Relaxed structures from a DFT study of an adlayer of MeCp on Hf/N-terminated HfN(100)

They can include metastable forms and reference structures, such as a clean host or a free molecule. Learned potentials proposed many of the starting structures, and made any amorphous part.

A slab (24 C, 28 H, 40 Hf and 40 N atoms), relaxed in rev-vdW-DF2 with the first 40 atoms held:
132
Lattice="10.1277 0 0 0 10.1277 0 0 0 27.5" pbc="T T F"
N 0.01 0 6
Hf 5.074 0 6
N 3.048 1.013 6
Hf 8.112 1.013 6
Hf 1.023 2.026 6
N 6.087 2.026 6
Hf 4.061 3.038 6
N 9.125 3.038 6
N 2.035 4.051 6
Hf 7.099 4.051 6
Hf 0.01 5.064 6
N 5.074 5.064 6
Hf 3.048 6.077 6
N 8.112 6.077 6
N 1.023 7.089 6
Hf 6.087 7.089 6
N 4.061 8.102 6
Hf 9.125 8.102 6
Hf 2.035 9.115 6
N 7.099 9.115 6
Hf 0.01 0 8.265
N 5.074 0 8.265
Hf 3.048 1.013 8.265
N 8.112 1.013 8.265
N 1.023 2.026 8.265
Hf 6.087 2.026 8.265
N 4.061 3.038 8.265
Hf 9.125 3.038 8.265
Hf 2.035 4.051 8.265
N 7.099 4.051 8.265
N 0.01 5.064 8.265
Hf 5.074 5.064 8.265
N 3.048 6.077 8.265
Hf 8.112 6.077 8.265
Hf 1.023 7.089 8.265
N 6.087 7.089 8.265
Hf 4.061 8.102 8.265
N 9.125 8.102 8.265
N 2.035 9.115 8.265
Hf 7.099 9.115 8.265
Hf 8.095 1.017 10.515
Hf 1.022 2.036 10.463
Hf 4.079 3.033 10.521
Hf 7.114 4.062 10.526
Hf 10.122 5.088 10.53
Hf 3.044 6.08 10.502
Hf 6.106 7.098 10.539
Hf 9.115 8.086 10.541
Hf 2.041 9.107 10.512
Hf 5.073 10.123 10.515
N 3.046 1.012 10.591
N 6.088 2.027 10.586
N 9.127 3.042 10.595
N 2.034 4.052 10.596
N 5.077 5.068 10.584
N 8.11 6.079 10.606
N 1.026 7.093 10.6
N 4.063 8.097 10.588
N 7.1 9.121 10.602
N 0.007 10.126 10.604
N 1.017 2.015 12.604
N 8.136 1.031 12.734
Hf 5.063 5.069 12.731
N 3.063 6.036 12.724
Hf 0.031 0.039 12.762
Hf 3.019 1.044 12.778
Hf 6.075 2.018 12.841
N 4.083 3.042 12.813
Hf 9.166 3.03 12.784
Hf 2.025 4.024 12.787
N 7.11 4.04 12.784
N 0.009 5.091 12.804
Hf 1.062 7.081 12.812
N 6.079 7.102 12.803
Hf 4.053 8.096 12.822
N 2.029 9.144 12.751
Hf 7.085 9.154 12.809
N 5.032 10.118 12.767
Hf 8.132 6.075 12.94
N 9.134 8.127 12.857
H 7 2.417 15.091
H 7.222 7.124 15.092
H 1.238 8.07 15.108
H 3.785 8.917 15.145
H 8.015 10.074 15.058
C 6.392 1.504 15.201
C 1.982 2.807 15.177
C 0.643 3.285 15.189
C 2.102 7.419 15.244
C 3.476 7.861 15.163
C 6.984 0.18 15.324
C 1.94 1.386 15.331
C 9.91 2.167 15.339
H 2.881 3.419 15.264
H 0.31 4.318 15.265
H 6.136 4.66 15.329
C 7.794 6.216 15.337
C 0.577 0.99 15.478
H 2.796 0.767 15.615
H 8.864 2.236 15.635
H 9.745 9.114 15.565
C 7.077 5.022 15.753
C 4.255 6.874 15.832
C 2.087 6.208 15.954
H 5.322 6.934 16.028
C 5.277 1.515 16.093
H 1.192 5.671 16.245
C 0.1 9.879 16.199
H 4.653 2.382 16.302
C 3.409 5.867 16.331
C 8.889 6.337 16.287
H 9.577 7.178 16.346
C 6.224 9.584 16.253
H 6.452 8.579 16.605
C 5.159 0.27 16.725
H 0.936 9.39 16.715
C 7.752 4.431 16.803
H 9.474 0.028 16.951
H 4.814 4.449 17.189
C 8.876 5.255 17.153
H 7.473 3.503 17.307
C 3.792 4.822 17.338
H 3.093 3.973 17.351
H 3.498 9.204 17.471
C 4.164 10.026 17.785
H 0.369 4.109 18.023
H 3.538 0.76 18.059
C 9.833 4.959 18.267
H 3.769 5.261 18.351
H 0.344 5.825 18.494
H 4.676 9.681 18.697
H 9.295 4.686 19.187

A slab (30 C, 35 H, 40 Hf and 40 N atoms), relaxed in rev-vdW-DF2 with the first 40 atoms held:
145
Lattice="10.1277 0 0 0 10.1277 0 0 0 27.5" pbc="T T F"
N 0.01 0 6
Hf 5.074 0 6
N 3.048 1.013 6
Hf 8.112 1.013 6
Hf 1.023 2.026 6
N 6.087 2.026 6
Hf 4.061 3.038 6
N 9.125 3.038 6
N 2.035 4.051 6
Hf 7.099 4.051 6
Hf 0.01 5.064 6
N 5.074 5.064 6
Hf 3.048 6.077 6
N 8.112 6.077 6
N 1.023 7.089 6
Hf 6.087 7.089 6
N 4.061 8.102 6
Hf 9.125 8.102 6
Hf 2.035 9.115 6
N 7.099 9.115 6
Hf 0.01 0 8.265
N 5.074 0 8.265
Hf 3.048 1.013 8.265
N 8.112 1.013 8.265
N 1.023 2.026 8.265
Hf 6.087 2.026 8.265
N 4.061 3.038 8.265
Hf 9.125 3.038 8.265
Hf 2.035 4.051 8.265
N 7.099 4.051 8.265
N 0.01 5.064 8.265
Hf 5.074 5.064 8.265
N 3.048 6.077 8.265
Hf 8.112 6.077 8.265
Hf 1.023 7.089 8.265
N 6.087 7.089 8.265
Hf 4.061 8.102 8.265
N 9.125 8.102 8.265
N 2.035 9.115 8.265
Hf 7.099 9.115 8.265
Hf 8.126 1.013 10.514
Hf 1.01 2.017 10.513
Hf 4.061 3.059 10.522
Hf 7.086 4.055 10.527
Hf 0.001 5.057 10.517
Hf 3.062 6.076 10.504
Hf 6.092 7.08 10.517
Hf 9.128 8.114 10.507
Hf 2.026 9.12 10.508
Hf 5.077 10.122 10.514
N 0.01 -0.001 10.631
N 3.052 1.018 10.566
N 6.082 2.023 10.609
N 9.117 3.043 10.559
N 2.033 4.054 10.598
N 5.076 5.073 10.605
N 8.115 6.076 10.6
N 1.025 7.084 10.573
N 4.063 8.105 10.61
N 7.101 9.116 10.59
Hf 3.025 1.008 12.694
N 8.091 1.026 12.732
N 1.029 2.044 12.729
Hf 9.114 3.014 12.722
N 3.021 6.082 12.711
Hf 1.018 7.095 12.707
N 9.124 8.083 12.716
N 2.064 9.101 12.727
Hf 7.132 9.121 12.739
N 4.049 3.055 12.784
N 7.092 4.043 12.799
N 0.003 5.067 12.791
Hf 5.057 5.104 12.818
N 6.109 7.119 12.755
N 5.068 10.104 12.781
Hf 6.071 2.028 12.913
Hf 2.043 4.061 12.919
Hf 8.123 6.081 12.936
Hf 4.083 8.101 12.941
Hf 0.029 10.11 13.194
H 4.546 1.586 14.788
H 1.051 3.475 14.899
H 3.834 5.346 14.917
H 6.973 5.459 14.903
H 9.476 3.175 15.007
H 2.698 7.511 14.971
C 5.542 1.791 15.23
H 7.888 2.292 15.178
C 9.64 1.031 15.346
C 1.865 4.121 15.289
C 7.81 6.097 15.26
C 4.382 6.218 15.314
C 3.763 7.566 15.257
C 9.004 9.888 15.313
C 0.913 0.796 15.401
H 0.659 6.036 15.404
H 9.815 7.813 15.404
H 6.627 8.009 15.396
C 10.005 8.881 15.367
H 2.081 9.057 15.43
C 1.12 9.532 15.422
H 7.934 9.755 15.408
H 1.679 1.557 15.499
C 8.941 2.325 15.491
H 5.205 3.958 15.657
C 7.388 7.368 15.846
C 1.39 5.38 15.878
H 5.976 9.812 15.913
C 5.622 3.022 16.003
C 6.044 0.751 16.113
H 3.123 2.523 16.332
H 9.024 4.478 16.273
C 8.577 5.454 16.313
C 2.612 3.482 16.373
H 3.534 0.192 16.474
H 8.92 2.633 16.549
C 5.04 6.132 16.54
C 4.044 8.192 16.552
H 5.627 5.303 16.908
C 7.938 7.499 17.111
C 6.184 2.755 17.239
C 1.876 5.512 17.161
C 3.551 9.468 17.166
C 6.459 1.347 17.282
C 4.841 7.317 17.27
C 8.663 6.298 17.388
C 2.634 4.323 17.456
H 2.533 9.348 17.573
H 1.071 7.442 17.718
H 8.543 9.422 17.894
H 4.205 9.756 18
H 6.912 0.867 18.144
C 1.653 6.614 18.147
C 7.835 8.602 18.108
H 6.829 9.037 18.131
H 7.132 4.458 18.214
H 9.185 6.097 18.321
H 5.248 7.516 18.261
C 6.427 3.641 18.426
H 3.157 4.139 18.396
H 2.608 7.015 18.515
H 5.493 4.104 18.785
H 1.105 6.24 19.028
H 8.066 8.225 19.116
H 6.839 3.05 19.257

A slab (30 C, 35 H, 40 Hf and 40 N atoms), relaxed in rev-vdW-DF2 with the first 40 atoms held:
145
Lattice="10.1277 0 0 0 10.1277 0 0 0 27.5" pbc="T T F"
N 0.01 0 6
Hf 5.074 0 6
N 3.048 1.013 6
Hf 8.112 1.013 6
Hf 1.023 2.026 6
N 6.087 2.026 6
Hf 4.061 3.038 6
N 9.125 3.038 6
N 2.035 4.051 6
Hf 7.099 4.051 6
Hf 0.01 5.064 6
N 5.074 5.064 6
Hf 3.048 6.077 6
N 8.112 6.077 6
N 1.023 7.089 6
Hf 6.087 7.089 6
N 4.061 8.102 6
Hf 9.125 8.102 6
Hf 2.035 9.115 6
N 7.099 9.115 6
Hf 0.01 0 8.265
N 5.074 0 8.265
Hf 3.048 1.013 8.265
N 8.112 1.013 8.265
N 1.023 2.026 8.265
Hf 6.087 2.026 8.265
N 4.061 3.038 8.265
Hf 9.125 3.038 8.265
Hf 2.035 4.051 8.265
N 7.099 4.051 8.265
N 0.01 5.064 8.265
Hf 5.074 5.064 8.265
N 3.048 6.077 8.265
Hf 8.112 6.077 8.265
Hf 1.023 7.089 8.265
N 6.087 7.089 8.265
Hf 4.061 8.102 8.265
N 9.125 8.102 8.265
N 2.035 9.115 8.265
Hf 7.099 9.115 8.265
Hf 8.126 1.011 10.514
Hf 1.011 2.015 10.514
Hf 4.061 3.058 10.522
Hf 7.086 4.053 10.527
Hf 0.001 5.055 10.517
Hf 3.062 6.073 10.504
Hf 6.092 7.077 10.517
Hf 9.128 8.112 10.505
Hf 2.026 9.119 10.507
Hf 5.077 10.121 10.513
N 3.053 1.017 10.566
N 6.082 2.021 10.61
N 9.118 3.042 10.558
N 2.033 4.052 10.598
N 5.076 5.071 10.606
N 8.115 6.074 10.6
N 1.026 7.082 10.572
N 4.064 8.102 10.61
N 7.101 9.114 10.59
N 0.01 10.125 10.631
Hf 3.025 1.005 12.694
N 8.092 1.023 12.733
N 1.029 2.04 12.732
Hf 9.115 3.01 12.722
N 3.02 6.078 12.711
Hf 1.018 7.092 12.704
N 9.123 8.079 12.714
N 2.065 9.098 12.727
Hf 7.132 9.119 12.738
N 4.05 3.051 12.784
N 7.092 4.039 12.798
N 0.005 5.063 12.793
Hf 5.057 5.101 12.824
N 6.11 7.116 12.755
N 5.069 10.099 12.778
Hf 6.071 2.025 12.913
Hf 2.042 4.058 12.922
Hf 8.124 6.079 12.934
Hf 4.083 8.099 12.938
Hf 0.029 10.102 13.195
H 4.543 1.558 14.783
H 1.051 3.476 14.907
H 3.833 5.322 14.915
H 6.989 5.435 14.901
H 9.481 3.147 15.004
H 2.707 7.487 14.968
C 5.539 1.762 15.226
H 7.89 2.27 15.182
C 1.877 4.11 15.293
C 7.823 6.078 15.26
C 4.394 6.192 15.301
C 3.772 7.542 15.253
C 9.007 9.864 15.315
C 0.915 0.775 15.403
C 9.641 1.007 15.352
H 0.696 6.039 15.432
H 9.82 7.79 15.4
H 6.631 7.983 15.411
C 10.01 8.858 15.364
H 2.086 9.038 15.425
C 1.123 9.511 15.421
H 7.937 9.727 15.411
H 1.678 1.538 15.503
C 8.943 2.302 15.495
H 5.205 3.927 15.656
C 1.415 5.366 15.899
C 7.393 7.341 15.857
H 5.973 9.781 15.901
C 5.625 2.991 16
C 6.044 0.72 16.104
H 3.127 2.492 16.317
H 9.061 4.465 16.252
C 8.602 5.435 16.303
C 2.622 3.453 16.37
H 3.537 0.159 16.483
C 5.048 6.101 16.531
H 8.925 2.617 16.55
C 4.049 8.159 16.552
H 5.635 5.271 16.896
C 7.949 7.468 17.119
C 6.195 2.722 17.232
C 1.902 5.48 17.183
C 3.555 9.432 17.172
C 6.466 1.313 17.271
C 4.845 7.281 17.267
C 8.687 6.271 17.383
C 2.652 4.281 17.463
H 2.537 9.309 17.577
H 1.103 7.404 17.761
H 8.555 9.385 17.915
H 4.208 9.717 18.008
H 6.926 0.83 18.129
C 7.844 8.565 18.122
H 6.838 9.001 18.144
H 7.162 4.419 18.197
C 1.682 6.571 18.181
H 9.219 6.069 18.31
H 5.251 7.474 18.26
C 6.45 3.609 18.415
H 3.175 4.08 18.399
H 2.638 6.966 18.555
H 5.522 4.083 18.776
H 1.133 6.189 19.058
H 8.071 8.182 19.128
H 6.859 3.017 19.247

A slab (30 C, 35 H, 40 Hf and 40 N atoms), relaxed in rev-vdW-DF2 with the first 40 atoms held:
145
Lattice="10.1277 0 0 0 10.1277 0 0 0 27.5" pbc="T T F"
N 0.01 0 6
Hf 5.074 0 6
N 3.048 1.013 6
Hf 8.112 1.013 6
Hf 1.023 2.026 6
N 6.087 2.026 6
Hf 4.061 3.038 6
N 9.125 3.038 6
N 2.035 4.051 6
Hf 7.099 4.051 6
Hf 0.01 5.064 6
N 5.074 5.064 6
Hf 3.048 6.077 6
N 8.112 6.077 6
N 1.023 7.089 6
Hf 6.087 7.089 6
N 4.061 8.102 6
Hf 9.125 8.102 6
Hf 2.035 9.115 6
N 7.099 9.115 6
Hf 0.01 0 8.265
N 5.074 0 8.265
Hf 3.048 1.013 8.265
N 8.112 1.013 8.265
N 1.023 2.026 8.265
Hf 6.087 2.026 8.265
N 4.061 3.038 8.265
Hf 9.125 3.038 8.265
Hf 2.035 4.051 8.265
N 7.099 4.051 8.265
N 0.01 5.064 8.265
Hf 5.074 5.064 8.265
N 3.048 6.077 8.265
Hf 8.112 6.077 8.265
Hf 1.023 7.089 8.265
N 6.087 7.089 8.265
Hf 4.061 8.102 8.265
N 9.125 8.102 8.265
N 2.035 9.115 8.265
Hf 7.099 9.115 8.265
Hf 8.129 1.013 10.52
Hf 1.008 2.019 10.508
Hf 4.066 3.064 10.525
Hf 7.082 4.06 10.539
Hf 10.122 5.06 10.516
Hf 3.062 6.067 10.5
Hf 6.099 7.074 10.525
Hf 9.119 8.109 10.508
Hf 2.028 9.113 10.489
Hf 5.081 10.122 10.504
N 3.052 1.017 10.56
N 6.085 2.024 10.621
N 9.116 3.045 10.57
N 2.029 4.05 10.597
N 5.075 5.075 10.611
N 8.116 6.074 10.62
N 1.022 7.082 10.58
N 4.068 8.097 10.608
N 7.1 9.117 10.59
N 0.013 10.123 10.633
Hf 3.034 1.005 12.68
N 8.112 1.021 12.748
N 1.027 2.039 12.724
Hf 9.108 3.005 12.73
N 3.006 6.076 12.695
Hf 1.015 7.1 12.718
N 9.106 8.085 12.714
N 2.092 9.088 12.679
Hf 7.124 9.152 12.745
N 5.055 10.1 12.736
N 4.048 3.046 12.811
N 7.084 4.053 12.828
N 10.125 5.068 12.781
N 6.115 7.127 12.755
Hf 6.058 2.027 12.895
Hf 2.024 4.064 12.904
Hf 5.06 5.093 12.863
Hf 4.072 8.08 12.909
Hf 8.142 6.089 12.984
Hf 0.092 10.088 13.152
H 4.578 1.462 14.782
H 0.976 3.371 14.867
H 3.765 5.191 14.902
H 7.009 6.602 14.936
H 9.399 2.919 15.112
H 2.688 7.36 15.093
H 5.927 9.305 15.054
H 7.899 1.898 15.249
H 7.487 4.012 15.221
C 4.417 6.046 15.166
C 3.777 7.396 15.247
C 0.33 8.75 15.212
C 5.576 1.42 15.256
C 1.751 4.051 15.267
H 0.303 7.66 15.274
H 2.492 9.277 15.258
H 8.272 9.284 15.341
C 1.462 9.585 15.318
C 9.306 9.594 15.293
C 1.038 0.784 15.417
C 9.746 0.809 15.411
C 7.966 6.217 15.363
C 6.126 0.111 15.594
H 1.674 1.647 15.56
C 8.933 2.024 15.583
H 0.34 5.768 15.653
C 7.896 4.822 15.812
H 3.3 2.56 16.02
C 1.228 5.221 15.966
C 2.707 3.454 16.189
C 5.208 5.923 16.322
C 5.733 2.213 16.458
C 4.221 7.975 16.504
H 8.902 2.336 16.636
H 5.356 3.222 16.587
H 5.784 5.052 16.61
C 8.305 6.946 16.587
H 3.84 0.002 16.681
H 8.354 8.02 16.702
C 6.651 0.176 16.873
C 8.251 4.749 17.139
C 5.143 7.099 17.08
C 1.902 5.369 17.165
C 3.744 9.191 17.244
C 2.815 4.266 17.293
C 6.399 1.473 17.42
H 7.129 9.488 17.415
H 2.687 9.085 17.535
C 8.461 6.073 17.639
H 8.31 3.852 17.751
H 1.04 7.215 17.879
H 5.675 7.281 18.014
H 3.506 4.123 18.126
C 1.742 6.433 18.201
H 4.334 9.312 18.163
H 2.711 6.903 18.431
C 6.76 1.901 18.808
H 7.851 1.886 18.979
H 6.399 2.917 19.021
H 1.367 6.01 19.146
C 8.64 6.429 19.082
H 9.005 7.458 19.209
H 6.319 1.222 19.556
H 9.341 5.752 19.593
H 7.677 6.35 19.618

A slab (40 Hf and 40 N atoms), relaxed in rev-vdW-DF2 with the first 40 atoms held:
80
Lattice="10.1277 0 0 0 10.1277 0 0 0 27.5" pbc="T T F"
N 0.01 0 6
Hf 5.074 0 6
N 3.048 1.013 6
Hf 8.112 1.013 6
Hf 1.023 2.026 6
N 6.087 2.026 6
Hf 4.061 3.038 6
N 9.125 3.038 6
N 2.035 4.051 6
Hf 7.099 4.051 6
Hf 0.01 5.064 6
N 5.074 5.064 6
Hf 3.048 6.077 6
N 8.112 6.077 6
N 1.023 7.089 6
Hf 6.087 7.089 6
N 4.061 8.102 6
Hf 9.125 8.102 6
Hf 2.035 9.115 6
N 7.099 9.115 6
Hf 0.01 0 8.265
N 5.074 0 8.265
Hf 3.048 1.013 8.265
N 8.112 1.013 8.265
N 1.023 2.026 8.265
Hf 6.087 2.026 8.265
N 4.061 3.038 8.265
Hf 9.125 3.038 8.265
Hf 2.035 4.051 8.265
N 7.099 4.051 8.265
N 0.01 5.064 8.265
Hf 5.074 5.064 8.265
N 3.048 6.077 8.265
Hf 8.112 6.077 8.265
Hf 1.023 7.089 8.265
N 6.087 7.089 8.265
Hf 4.061 8.102 8.265
N 9.125 8.102 8.265
N 2.035 9.115 8.265
Hf 7.099 9.115 8.265
Hf 5.074 0 10.531
Hf 8.112 1.013 10.531
Hf 1.023 2.026 10.531
Hf 4.061 3.038 10.531
Hf 7.099 4.051 10.531
Hf 0.01 5.064 10.53
Hf 3.048 6.077 10.531
Hf 6.087 7.09 10.531
Hf 9.125 8.102 10.531
Hf 2.036 9.115 10.531
N 0.01 0 10.553
N 3.048 1.012 10.553
N 6.086 2.026 10.553
N 9.125 3.038 10.554
N 2.036 4.051 10.554
N 5.074 5.064 10.553
N 8.112 6.077 10.554
N 1.023 7.089 10.554
N 4.061 8.102 10.553
N 7.099 9.115 10.553
Hf 0.01 0 12.712
Hf 3.048 1.013 12.712
Hf 6.086 2.025 12.712
Hf 9.125 3.038 12.712
Hf 2.036 4.051 12.712
Hf 5.074 5.064 12.712
Hf 8.112 6.077 12.712
Hf 1.023 7.09 12.712
Hf 4.061 8.102 12.712
Hf 7.099 9.115 12.712
N 5.074 0 12.852
N 8.112 1.013 12.852
N 1.023 2.025 12.852
N 4.061 3.038 12.852
N 7.099 4.051 12.851
N 0.01 5.064 12.851
N 3.048 6.077 12.852
N 6.087 7.089 12.852
N 9.125 8.102 12.851
N 2.035 9.115 12.852
